Relaxed point defects in Mg4Ta2O9 (P3c1)

Each is one defect in a periodic cell, named by the atoms that it adds and removes. Nearby atoms may have rearranged, and its site needn't be the most stable one. Unless it was free, the lattice is the bulk crystal's, which may come from another functional.

O in place of one Mg atom (Mg31O73Ta16, charge -1, atomic moments summing to 0.9 μB), loosely relaxed in r2SCAN:
120
Lattice="10.3386 0 0 5.1693 8.9535 0 0 0 13.9663" pbc="T T T"
Mg 5.157 8.93 0.006
O 12.091 5.996 0.831
O 4.431 1.628 0.883
O 9.575 1.594 0.941
O 6.69 3.02 0.859
O 11.848 2.99 0.85
O 9.525 4.246 0.89
O 4.363 4.289 0.883
O 7.032 6.123 0.854
O 14.421 7.421 0.873
O 9.27 7.48 0.891
O 12.134 8.704 0.881
O 6.942 8.781 0.919
Mg 2.606 1.508 1.632
Mg 7.682 1.497 1.559
Mg 5.214 5.919 1.617
Mg 10.217 5.918 1.618
Ta 12.837 7.24 2.01
Ta 10.364 2.94 2.146
Ta 5.165 2.973 2.185
Ta 7.713 7.479 2.153
O 8.298 0.058 3.111
O 3.271 0.07 3.221
O 6.189 1.593 3.157
O 1.144 1.732 3.182
O 3.489 2.819 3.197
O 8.647 2.766 3.25
O 5.866 4.513 3.197
O 11.037 4.573 3.184
O 3.574 6.076 3.201
O 8.781 6.05 3.192
O 6.104 7.08 3.161
O 11.202 7.283 3.173
O 9.552 0.188 3.62
Mg 5.2 0.049 4.041
Mg 7.721 4.49 4.041
Mg 2.606 4.44 4.077
Ta 10.333 5.971 4.619
Ta 2.504 1.423 4.66
Ta 7.887 1.552 4.72
Ta 5.164 6.088 4.654
O 6.831 0.116 5.433
O 4.277 1.341 5.447
O 4.2 4.606 5.448
O 1.878 3.036 5.496
O 7.031 3.057 5.473
O 9.352 4.598 5.488
O 6.861 5.832 5.492
O 12.025 5.812 5.468
O 9.646 7.524 5.471
O 1.661 0.1 5.621
O 4.399 7.473 5.607
O 9.34 1.516 5.843
Mg 5.144 2.999 6.257
Mg 7.781 7.448 6.343
Mg 12.881 7.461 6.338
Mg 10.392 3.083 6.385
Mg 5.165 0.025 6.94
Mg 10.339 0.022 6.893
Mg 2.61 4.483 6.953
Mg 7.744 4.495 6.964
O 5.929 1.651 7.867
O 11.079 1.654 7.942
O 3.642 3.014 7.878
O 5.957 4.305 7.879
O 11.157 4.308 7.902
O 8.496 6.131 7.887
O 13.644 6.106 7.914
O 6.224 7.51 7.914
O 11.394 7.513 7.876
O 8.576 8.776 7.915
O 13.727 8.77 7.92
O 8.797 3.105 7.978
Mg 2.593 1.495 8.616
Mg 7.779 1.51 8.583
Mg 5.166 5.978 8.602
Mg 10.345 5.981 8.611
Ta 5.174 2.984 9.093
Ta 10.347 2.984 9.144
Ta 7.754 7.475 9.121
Ta 12.931 7.47 9.121
O 1.889 0.094 10.199
O 7.049 0.088 10.2
O 4.159 1.59 10.182
O 9.328 1.589 10.197
O 1.737 2.811 10.21
O 6.888 2.8 10.186
O 4.479 4.565 10.176
O 9.649 4.584 10.207
O 6.741 6.063 10.194
O 11.904 6.072 10.192
O 4.304 7.281 10.195
O 9.474 7.277 10.195
Mg 0.004 0.002 11.039
Mg 2.594 4.483 11.012
Mg 7.761 4.478 11.024
Mg 10.334 8.95 11.033
Ta 2.588 1.493 11.629
Ta 7.741 1.5 11.61
Ta 5.181 5.959 11.618
Ta 10.34 5.959 11.622
O 8.474 3.038 12.45
O 6.153 4.565 12.447
O 11.326 4.559 12.445
O 3.468 5.815 12.441
O 3.564 0.09 12.458
O 8.747 0.111 12.452
O 0.89 1.338 12.466
O 6.061 1.33 12.464
O 3.322 3.037 12.452
O 8.644 5.807 12.458
O 5.885 7.512 12.463
O 11.058 7.517 12.455
Mg 12.935 7.486 13.208
Mg 10.329 2.983 13.314
Mg 7.761 7.444 13.327
Mg 5.179 2.975 13.351
Mg 2.605 4.401 13.895
Mg 7.745 4.467 13.942
Mg 10.318 8.937 13.96

O in place of one Mg atom (Mg31O73Ta16, charge -3, atomic moments summing to 0.9 μB), loosely relaxed in r2SCAN:
120
Lattice="10.3386 0 0 5.1693 8.9535 0 0 0 13.9663" pbc="T T T"
Mg 0.015 0.025 0.014
Mg 5.174 0.01 0
Mg 12.937 4.527 0.02
O 4.402 4.293 0.835
O 7.044 6.145 0.839
O 4.44 1.652 0.885
O 9.602 1.687 0.877
O 6.707 3.043 0.875
O 11.871 3.054 0.868
O 9.576 4.333 0.886
O 12.208 6.182 0.897
O 9.28 7.502 0.897
O 6.975 8.809 0.906
O 12.125 8.759 0.884
O 14.487 7.534 0.963
Mg 7.72 1.51 1.53
Mg 5.211 5.94 1.517
Mg 2.598 1.55 1.622
Mg 10.38 6.005 1.609
Ta 7.738 7.478 2.143
Ta 5.168 3.004 2.188
Ta 10.334 2.983 2.16
Ta 12.99 7.517 2.23
O 3.584 5.68 2.908
O 8.287 0.345 3.028
O 6.051 7.149 3.124
O 3.266 0.069 3.222
O 1.109 1.737 3.172
O 6.11 1.657 3.219
O 3.482 2.801 3.189
O 8.652 2.912 3.225
O 5.884 4.545 3.2
O 11.033 4.595 3.203
O 8.738 6.082 3.216
O 11.16 7.297 3.185
Mg 5.181 0.055 4.063
Mg 2.562 4.386 4.065
Mg 7.683 4.521 4.098
O 13.694 7.229 4.131
Ta 5.058 6.152 4.514
Ta 2.49 1.416 4.635
Ta 7.88 1.486 4.59
Ta 10.33 5.985 4.605
O 4.253 1.354 5.448
O 7.061 3.042 5.444
O 6.804 0.14 5.455
O 1.857 3.024 5.492
O 4.19 4.634 5.458
O 9.333 4.612 5.494
O 11.974 5.759 5.518
O 6.778 5.852 5.524
O 9.65 7.535 5.486
O 1.702 0.093 5.637
O 9.434 1.402 5.604
O 4.664 7.299 6.012
Mg 5.185 2.978 6.218
Mg 12.949 7.461 6.199
Mg 10.339 3.03 6.341
Mg 7.807 7.443 6.352
Mg 0.048 0.064 6.9
Mg 7.785 4.447 6.932
Mg 12.893 4.445 6.94
Mg 5.203 0.024 6.968
Mg 5.201 6.048 7.465
O 5.984 4.314 7.828
O 5.914 1.676 7.88
O 11.117 1.669 7.916
O 3.645 3.037 7.881
O 8.819 3.025 7.917
O 11.121 4.312 7.887
O 13.64 6.04 7.929
O 8.49 6.103 7.902
O 11.445 7.515 7.871
O 8.625 8.749 7.94
O 13.768 8.778 7.917
O 6.273 7.58 7.976
Mg 2.636 1.472 8.606
Mg 7.747 1.489 8.607
Mg 10.369 6.013 8.604
Ta 10.358 2.992 9.141
Ta 5.176 3.07 9.103
Ta 13.019 7.441 9.099
Ta 7.747 7.437 9.168
O 1.911 0.103 10.208
O 7.077 0.112 10.188
O 4.17 1.615 10.178
O 9.352 1.599 10.203
O 1.734 2.827 10.205
O 6.899 2.83 10.172
O 9.665 4.569 10.202
O 11.933 6.074 10.19
O 9.53 7.288 10.192
O 4.476 4.512 10.263
O 6.85 6.091 10.296
O 4.281 7.345 10.271
Mg 5.195 0.022 11.002
Mg 0.027 0.018 11.068
Mg 2.604 4.497 11.065
Mg 7.785 4.478 11.067
Ta 2.617 1.511 11.619
Ta 7.76 1.49 11.608
Ta 5.188 5.985 11.555
Ta 10.375 6.002 11.613
O 8.493 3.046 12.448
O 3.584 0.101 12.454
O 8.739 0.129 12.498
O 0.911 1.363 12.462
O 6.065 1.367 12.451
O 3.317 3.047 12.467
O 6.174 4.602 12.458
O 11.356 4.602 12.458
O 3.506 5.843 12.475
O 8.69 5.827 12.471
O 5.887 7.533 12.476
O 11.078 7.548 12.455
Mg 5.187 3.018 13.342
Mg 10.37 3.024 13.326
Mg 7.761 7.46 13.305
Mg 12.925 7.472 13.376
Mg 7.78 4.486 13.955

O in place of one Ta atom (Mg32O73Ta15, charge +1, atomic moments summing to 1.7 μB), loosely relaxed in r2SCAN:
120
Lattice="10.3386 0 0 5.1693 8.9535 0 0 0 13.9663" pbc="T T T"
Mg 5.177 0.007 0.025
O 11.661 2.934 0.746
O 9.625 1.865 0.752
O 9.713 4.164 0.753
O 4.36 1.641 0.9
O 6.653 3.001 0.898
O 4.314 4.282 0.912
O 7.036 6.067 0.916
O 12.187 6.164 0.883
O 9.302 7.455 0.915
O 14.488 7.517 0.904
O 6.983 8.742 0.894
O 12.172 8.833 0.927
O 10.334 2.985 1.363
Mg 5.159 5.938 1.637
Mg 2.53 1.482 1.667
Mg 7.781 1.583 1.742
Mg 10.372 5.944 1.667
Ta 7.755 7.416 2.148
Ta 12.963 7.501 2.145
Ta 5.136 2.952 2.162
O 3.257 0.068 3.231
O 8.461 0.076 3.213
O 1.138 1.294 3.173
O 6.091 1.566 3.214
O 3.394 2.785 3.196
O 5.832 4.545 3.21
O 11.203 4.826 3.176
O 8.795 6.047 3.199
O 3.614 6.084 3.214
O 6.051 7.25 3.216
O 11.226 7.253 3.217
O 8.398 2.756 3.253
Mg 7.766 4.46 4.023
Mg 5.194 0.004 4.09
Mg 2.634 4.472 4.075
Mg 15.463 8.906 4.104
Ta 2.602 1.47 4.695
Ta 7.776 1.573 4.658
Ta 5.182 5.949 4.65
Ta 10.346 5.999 4.704
O 1.816 3.038 5.419
O 9.39 4.552 5.444
O 1.616 0.094 5.543
O 6.758 0.098 5.452
O 4.294 1.347 5.508
O 9.47 1.327 5.497
O 4.178 4.565 5.491
O 6.885 5.804 5.478
O 12.035 5.835 5.542
O 4.469 7.496 5.498
O 9.599 7.545 5.491
O 7.022 3.054 5.569
Mg 5.165 2.989 6.345
Mg 10.332 2.973 6.325
Mg 7.748 7.45 6.34
Mg 12.926 7.511 6.308
Mg 0.003 0.004 6.986
Mg 5.187 0.011 6.965
Mg 7.738 4.473 6.977
Mg 12.923 4.501 6.986
O 5.894 1.644 7.91
O 11.08 1.644 7.893
O 3.626 3.021 7.889
O 8.809 3.028 7.889
O 5.951 4.307 7.905
O 11.135 4.297 7.885
O 8.498 6.113 7.887
O 13.669 6.129 7.9
O 6.226 7.492 7.897
O 11.392 7.508 7.897
O 8.563 8.767 7.902
O 13.716 8.785 7.894
Mg 2.585 1.489 8.61
Mg 7.751 1.506 8.604
Mg 5.17 5.979 8.625
Mg 10.345 5.97 8.608
Ta 5.166 2.996 9.12
Ta 10.34 2.988 9.114
Ta 7.755 7.463 9.115
Ta 12.926 7.463 9.108
O 1.895 0.084 10.179
O 7.059 0.093 10.209
O 4.144 1.595 10.207
O 9.32 1.603 10.199
O 1.708 2.8 10.203
O 6.874 2.799 10.184
O 4.458 4.569 10.2
O 9.648 4.564 10.201
O 6.742 6.061 10.196
O 11.902 6.081 10.181
O 4.308 7.288 10.196
O 9.47 7.275 10.209
Mg 0.007 0.006 10.997
Mg 5.168 0.005 11.038
Mg 7.753 4.471 11
Mg 12.915 4.486 11.001
Ta 2.614 1.474 11.61
Ta 7.716 1.477 11.611
Ta 5.169 5.972 11.616
Ta 10.343 6.01 11.61
O 0.891 1.291 12.416
O 8.425 3.06 12.414
O 11.357 4.608 12.416
O 3.573 0.084 12.466
O 8.758 0.152 12.515
O 6.035 1.346 12.47
O 3.237 3.038 12.51
O 6.119 4.56 12.464
O 8.677 5.77 12.519
O 3.47 5.855 12.46
O 5.918 7.502 12.462
O 11.063 7.537 12.471
Mg 10.337 2.987 12.936
Mg 5.114 2.975 13.332
Mg 7.794 7.436 13.314
Mg 12.928 7.508 13.318
Mg 7.646 4.418 13.879
Mg 12.936 4.595 13.883
Mg 5.257 8.887 13.876

O in place of one Ta atom (Mg32O73Ta15, charge -1), loosely relaxed in r2SCAN:
120
Lattice="10.3386 0 0 5.1693 8.9535 0 0 0 13.9663" pbc="T T T"
Mg 0.016 0.029 0.021
Mg 5.138 0.006 0.022
Mg 2.596 4.454 0.021
Mg 7.752 4.48 0.008
O 9.542 1.667 0.83
O 6.69 3.018 0.848
O 4.421 4.339 0.828
O 9.547 4.299 0.846
O 7.015 6.127 0.846
O 9.294 7.436 0.83
O 4.412 1.652 0.901
O 11.87 3.003 0.9
O 12.198 6.119 0.909
O 14.451 7.512 0.906
O 6.972 8.789 0.906
O 12.117 8.772 0.91
Mg 7.725 1.526 1.592
Mg 10.331 5.937 1.592
Mg 5.203 5.985 1.591
Mg 2.582 1.499 1.906
Ta 10.355 2.939 2.132
Ta 5.109 2.997 2.135
Ta 7.784 7.506 2.134
Ta 12.923 7.47 2.156
O 11.202 1.569 3.084
O 3.497 2.958 3.081
O 8.55 8.927 3.081
O 8.433 0.08 3.239
O 6.148 1.597 3.216
O 8.568 2.8 3.194
O 11.047 4.54 3.216
O 5.885 4.607 3.196
O 8.797 6.032 3.199
O 3.603 6.094 3.229
O 6.053 7.298 3.214
O 11.226 7.272 3.234
Mg 5.067 0.023 4.029
Mg 2.617 4.409 4.013
Mg 7.75 4.479 4.009
Mg 0.096 0.08 4.055
Ta 7.725 1.505 4.603
Ta 10.338 5.946 4.602
Ta 5.192 5.987 4.602
O 2.58 1.522 5.117
O 6.668 0.148 5.486
O 9.411 1.338 5.493
O 7 3.048 5.474
O 9.368 4.547 5.475
O 4.185 4.606 5.481
O 12.044 5.713 5.483
O 6.884 5.838 5.477
O 9.647 7.503 5.489
O 4.527 7.569 5.487
O 1.679 0.22 5.571
O 3.969 1.392 5.566
O 1.983 2.758 5.592
Mg 10.305 2.932 6.334
Mg 5.136 3.046 6.336
Mg 7.805 7.476 6.32
Mg 12.922 7.467 6.285
Mg 7.753 4.482 6.94
Mg 10.299 0.016 7.003
Mg 2.628 4.527 7.013
Mg 10.358 8.892 7.019
O 5.863 1.651 7.846
O 11.146 4.255 7.84
O 11.061 1.621 7.909
O 8.803 3.022 7.884
O 3.627 3.052 7.91
O 5.964 4.301 7.881
O 8.498 6.119 7.881
O 13.702 6.154 7.869
O 11.408 7.444 7.865
O 6.246 7.521 7.86
O 8.575 8.775 7.903
O 13.674 8.789 7.864
Mg 2.586 1.498 8.602
Mg 7.72 1.508 8.585
Mg 10.348 5.933 8.59
Mg 5.2 5.99 8.598
Ta 5.158 2.999 9.132
Ta 10.334 2.97 9.13
Ta 7.771 7.467 9.124
Ta 12.93 7.465 9.122
O 1.891 0.087 10.182
O 7.04 0.087 10.16
O 4.156 1.595 10.181
O 9.32 1.577 10.17
O 1.715 2.803 10.181
O 6.885 2.797 10.155
O 4.463 4.576 10.172
O 9.651 4.568 10.155
O 6.736 6.073 10.161
O 11.921 6.057 10.162
O 4.309 7.294 10.165
O 9.488 7.285 10.17
Mg 0.006 0.005 11.041
Mg 5.166 0.004 11.042
Mg 2.588 4.476 11.042
Mg 7.757 4.48 11.016
Ta 2.584 1.495 11.637
Ta 7.75 1.49 11.616
Ta 5.17 5.979 11.62
Ta 10.347 5.972 11.615
O 3.563 0.089 12.444
O 8.726 0.091 12.44
O 6.052 1.341 12.441
O 0.878 1.352 12.444
O 3.313 3.046 12.441
O 8.471 3.045 12.406
O 6.156 4.575 12.408
O 11.327 4.576 12.441
O 3.471 5.833 12.442
O 8.64 5.816 12.406
O 5.888 7.526 12.444
O 11.069 7.516 12.442
Mg 5.19 3.001 13.327
Mg 10.317 3.003 13.329
Mg 7.756 7.438 13.33
Mg 12.924 7.464 13.333

O in place of one Ta atom (Mg32O73Ta15, charge -3), loosely relaxed in r2SCAN:
120
Lattice="10.3386 0 0 5.1693 8.9535 0 0 0 13.9663" pbc="T T T"
Mg 10.345 0.025 0.017
Mg 2.598 4.458 0.02
Mg 7.753 4.477 0.011
Mg 10.312 8.951 0.024
O 9.544 1.672 0.809
O 6.702 3.004 0.824
O 4.426 4.329 0.812
O 9.555 4.309 0.826
O 7.004 6.124 0.83
O 9.285 7.432 0.816
O 4.416 1.645 0.882
O 11.87 3.005 0.877
O 12.194 6.125 0.894
O 14.446 7.5 0.894
O 6.965 8.781 0.883
O 12.126 8.764 0.897
Mg 7.734 1.516 1.588
Mg 10.332 5.945 1.585
Mg 5.194 5.974 1.587
Mg 2.581 1.495 1.884
Ta 10.348 2.947 2.136
Ta 5.13 2.989 2.137
Ta 7.774 7.499 2.138
Ta 12.923 7.466 2.178
O 11.209 1.576 3.046
O 3.505 2.937 3.044
O 8.53 8.925 3.055
O 8.466 0.078 3.203
O 6.188 1.592 3.177
O 8.587 2.813 3.168
O 5.887 4.583 3.179
O 11.039 4.554 3.188
O 8.778 6.032 3.18
O 3.583 6.057 3.198
O 6.03 7.274 3.18
O 11.216 7.285 3.212
Mg 7.751 4.473 4.016
Mg 0.184 0.101 4.099
Mg 4.965 0.163 4.122
Mg 2.578 4.283 4.079
Ta 7.738 1.478 4.601
Ta 5.158 5.99 4.601
Ta 10.345 5.977 4.593
O 6.787 0.088 5.477
O 9.415 1.365 5.477
O 7.053 3.048 5.465
O 4.191 4.596 5.475
O 9.369 4.573 5.463
O 6.858 5.824 5.469
O 12.027 5.756 5.481
O 4.411 7.496 5.478
O 9.629 7.497 5.479
O 1.462 0.008 5.596
O 4.45 1.38 5.601
O 2.534 1.612 5.619
O 1.891 3.011 5.588
Mg 5.167 3.026 6.283
Mg 10.332 2.952 6.299
Mg 12.898 7.439 6.296
Mg 7.761 7.528 6.26
Mg 5.17 0.042 6.946
Mg 7.757 4.488 6.923
Mg 5.165 8.94 6.948
Mg 2.59 4.477 6.964
O 11.03 1.638 7.907
O 8.804 3.041 7.887
O 3.649 3.062 7.917
O 5.975 4.291 7.878
O 11.133 4.31 7.898
O 8.483 6.111 7.883
O 13.657 6.119 7.884
O 6.192 7.481 7.939
O 11.392 7.501 7.872
O 8.568 8.745 7.895
O 13.716 8.775 7.886
O 5.94 1.629 7.952
Mg 2.581 1.491 8.442
Mg 7.787 1.504 8.622
Mg 5.159 5.944 8.622
Mg 10.329 5.986 8.604
Ta 5.181 2.969 9.115
Ta 10.345 3.001 9.118
Ta 7.738 7.457 9.101
Ta 12.923 7.471 9.111
O 1.88 0.091 10.17
O 7.054 0.084 10.183
O 4.161 1.584 10.176
O 9.315 1.586 10.177
O 1.719 2.818 10.171
O 6.898 2.814 10.198
O 4.472 4.579 10.181
O 9.633 4.573 10.182
O 6.74 6.057 10.193
O 11.911 6.067 10.171
O 4.295 7.284 10.179
O 9.484 7.279 10.176
Mg 10.339 0.004 11.031
Mg 2.591 4.481 11.035
Mg 7.756 4.482 11.033
Mg 10.337 8.952 11.034
Ta 2.585 1.492 11.594
Ta 7.754 1.5 11.622
Ta 5.172 5.967 11.619
Ta 10.337 5.977 11.612
O 3.558 0.09 12.427
O 8.729 0.092 12.444
O 6.05 1.337 12.44
O 0.881 1.354 12.422
O 3.314 3.04 12.422
O 8.48 3.049 12.42
O 6.154 4.571 12.424
O 11.327 4.578 12.432
O 3.468 5.829 12.445
O 8.636 5.822 12.417
O 5.885 7.527 12.437
O 11.066 7.519 12.445
Mg 5.181 2.99 13.335
Mg 10.332 3 13.332
Mg 7.749 7.447 13.332
Mg 12.923 7.463 13.345

O in place of one Ta atom (Mg32O73Ta15, charge -5), loosely relaxed in r2SCAN:
120
Lattice="10.3386 0 0 5.1693 8.9535 0 0 0 13.9663" pbc="T T T"
Mg 10.326 8.922 0.029
O 9.534 4.177 0.734
O 4.475 1.614 0.909
O 4.396 4.245 0.909
O 12.23 6.019 0.921
O 6.979 6.097 0.912
O 9.304 7.393 0.928
O 14.446 7.505 0.935
O 12.054 8.648 0.878
O 6.981 8.712 0.858
O 6.777 3.093 0.953
Mg 2.469 1.589 1.441
Mg 8.959 2.525 1.625
Mg 10.368 5.663 1.624
Mg 5.116 5.946 1.65
O 10.896 1.881 2.024
Ta 5.313 2.882 2.126
Ta 7.771 7.425 2.151
Ta 12.846 7.564 2.153
O 3.288 2.745 3.12
O 3.251 0.032 3.228
O 3.601 6.045 3.236
O 8.709 6.041 3.243
O 6.024 7.23 3.231
O 8.441 0.026 3.309
O 5.821 4.513 3.257
O 11.077 4.761 3.291
O 11.211 7.354 3.261
O 0.849 1.415 3.388
O 5.991 1.564 3.364
O 8.365 2.827 3.39
Mg 12.878 4.447 3.98
Mg 7.717 4.491 4.14
Mg 15.423 8.843 4.145
Mg 10.287 8.909 4.143
Ta 2.549 1.503 4.592
Ta 7.721 1.536 4.632
Ta 5.105 5.918 4.63
Ta 10.376 5.902 4.621
O 1.559 0.101 5.494
O 6.713 0.093 5.528
O 4.205 1.354 5.512
O 1.831 3.033 5.494
O 4.143 4.522 5.489
O 6.816 5.804 5.504
O 4.426 7.466 5.536
O 9.585 7.514 5.48
O 9.389 1.312 5.584
O 6.983 3.018 5.612
O 9.33 4.576 5.558
O 12.02 5.822 5.58
Mg 10.31 2.973 6.333
Mg 7.748 7.455 6.311
Mg 5.126 2.964 6.401
Mg 12.878 7.485 6.353
Mg 10.321 0.019 6.992
Mg 7.721 4.462 7.003
Mg 12.909 4.478 6.971
Mg 10.329 8.951 6.957
O 5.867 1.631 7.942
O 3.593 3.023 7.929
O 5.926 4.296 7.884
O 11.127 4.263 7.918
O 8.488 6.126 7.889
O 13.631 6.146 7.876
O 6.22 7.511 7.882
O 11.384 7.514 7.899
O 8.535 8.798 7.885
O 13.712 8.825 7.939
O 11.072 1.629 7.984
O 8.782 3.009 7.971
Mg 5.143 5.975 8.572
Mg 10.343 5.972 8.579
Mg 2.6 1.5 8.761
Mg 7.698 1.51 8.805
Ta 7.758 7.51 9.136
Ta 5.164 2.974 9.198
Ta 10.31 2.973 9.181
Ta 12.907 7.528 9.161
O 4.47 4.641 10.122
O 9.643 4.635 10.141
O 4.349 7.263 10.109
O 1.918 0.064 10.196
O 7.037 0.067 10.205
O 4.129 1.624 10.23
O 6.819 2.839 10.196
O 6.761 6.064 10.156
O 11.911 6.088 10.168
O 9.497 7.348 10.167
O 9.281 1.619 10.282
O 1.681 2.819 10.309
Mg 7.74 4.469 10.934
Mg 5.197 8.907 10.937
Mg 12.951 4.54 10.969
Mg 5.205 0.131 11.087
Ta 5.187 5.972 11.591
Ta 10.319 6.03 11.59
Ta 2.502 1.701 11.949
Ta 8.041 1.475 12.09
O 3.612 3.247 12.229
O 11.028 1.222 12.286
O 8.558 3.305 12.278
O 13.928 8.676 12.263
O 6.184 4.611 12.447
O 11.36 4.674 12.39
O 3.499 5.848 12.436
O 8.623 5.944 12.415
O 5.954 7.471 12.427
O 3.563 0.215 12.534
O 6.194 1.37 12.548
O 11.021 7.562 12.462
Mg 5.259 3.021 13.313
Mg 10.361 3.05 13.292
Mg 7.755 7.517 13.324
Mg 12.886 7.376 13.352
O 1.95 2.57 13.79
Mg 2.694 4.457 13.847
O 8.977 1.525 13.891
Mg 7.812 4.566 13.858
Mg 15.453 8.919 13.872

O in place of one Ta atom (Mg32O73Ta15, charge -7), loosely relaxed in r2SCAN:
120
Lattice="10.3386 0 0 5.1693 8.9535 0 0 0 13.9663" pbc="T T T"
O 4.694 1.664 0.862
O 4.447 4.28 0.896
O 6.99 6.193 0.892
O 14.405 7.436 0.895
O 9.135 7.713 0.862
O 12.018 8.539 0.866
O 6.865 3.22 0.983
O 12.273 5.878 0.985
O 6.703 8.819 0.988
O 10.336 2.994 1.291
Mg 1.554 1.811 1.573
Mg 8.535 2.239 1.564
Mg 10.575 4.938 1.572
Mg 5.169 5.968 1.672
Ta 5.207 2.896 2.156
Ta 7.808 7.541 2.153
Ta 12.828 7.473 2.156
O 8.483 0.075 3.197
O 3.436 2.829 3.185
O 8.757 6.036 3.18
O 6.063 1.589 3.341
O 5.867 4.576 3.267
O 3.617 6.059 3.266
O 6.024 7.267 3.266
O 11.266 7.382 3.34
O 8.512 8.932 3.344
O 1.081 1.383 3.383
O 8.408 2.843 3.38
O 11.186 4.722 3.383
Mg 2.628 4.461 4.11
Mg 7.746 4.519 4.108
Mg 15.475 8.922 4.113
Mg 10.337 8.952 4.196
Ta 2.526 1.463 4.626
Ta 7.758 1.554 4.626
Ta 10.392 5.932 4.624
Ta 5.169 5.967 4.637
O 6.776 0.097 5.53
O 4.279 1.343 5.53
O 1.877 3.037 5.55
O 4.191 4.571 5.526
O 9.353 4.582 5.547
O 6.869 5.819 5.525
O 4.45 7.511 5.529
O 9.618 7.509 5.529
O 1.624 0.089 5.609
O 9.445 1.33 5.551
O 7.019 3.023 5.61
O 12.033 5.838 5.609
Mg 10.337 2.984 6.349
Mg 5.144 2.96 6.391
Mg 7.785 7.45 6.391
Mg 12.915 7.493 6.392
Mg 5.169 -0.001 6.967
Mg 7.748 4.468 7.003
Mg 12.918 4.485 7.004
Mg 5.178 8.952 7.006
O 5.896 1.625 7.936
O 3.598 3.006 7.94
O 5.946 4.27 7.88
O 8.52 6.09 7.941
O 13.646 6.143 7.883
O 6.251 7.493 7.881
O 11.383 7.51 7.935
O 8.565 8.77 7.935
O 13.725 8.811 7.94
O 11.076 1.634 7.986
O 8.802 3.02 7.984
O 11.136 4.297 7.983
Mg 5.169 5.969 8.554
Mg 2.601 1.468 8.778
Mg 7.724 1.491 8.777
Mg 10.351 5.994 8.776
Ta 5.163 2.942 9.198
Ta 10.338 2.984 9.203
Ta 7.793 7.478 9.198
Ta 12.888 7.488 9.199
O 4.455 4.623 10.095
O 6.691 6.023 10.092
O 4.359 7.261 10.094
O 1.896 0.034 10.209
O 7.032 0.082 10.207
O 4.167 1.573 10.207
O 6.836 2.819 10.207
O 11.945 6.102 10.21
O 9.477 7.298 10.207
O 9.284 1.612 10.278
O 1.715 2.757 10.277
O 9.678 4.583 10.276
Mg 7.71 4.472 10.925
Mg 12.94 4.517 10.927
Mg 5.196 8.918 10.926
Mg 5.169 0.001 11.063
Ta 5.168 5.97 11.553
Ta 7.977 1.435 12.006
Ta 2.523 1.713 12.007
Ta 10.176 5.809 12.003
O 3.684 3.228 12.185
O 8.282 6.056 12.181
O 13.873 8.624 12.186
O 11.004 1.242 12.328
O 8.496 3.281 12.328
O 11.515 4.436 12.329
O 6.125 4.589 12.418
O 3.494 5.832 12.419
O 5.887 7.49 12.418
O 3.552 0.199 12.509
O 6.152 1.304 12.509
O 10.974 7.456 12.51
Mg 5.319 2.997 13.338
Mg 10.339 2.989 13.314
Mg 12.856 7.325 13.34
Mg 7.67 7.586 13.335
O 8.798 1.383 13.82
O 2.159 2.451 13.821
Mg 2.784 4.389 13.776
Mg 7.728 4.7 13.769
O 9.719 5.13 13.818
Mg 15.329 8.823 13.774
Mg 5.171 0.001 13.936
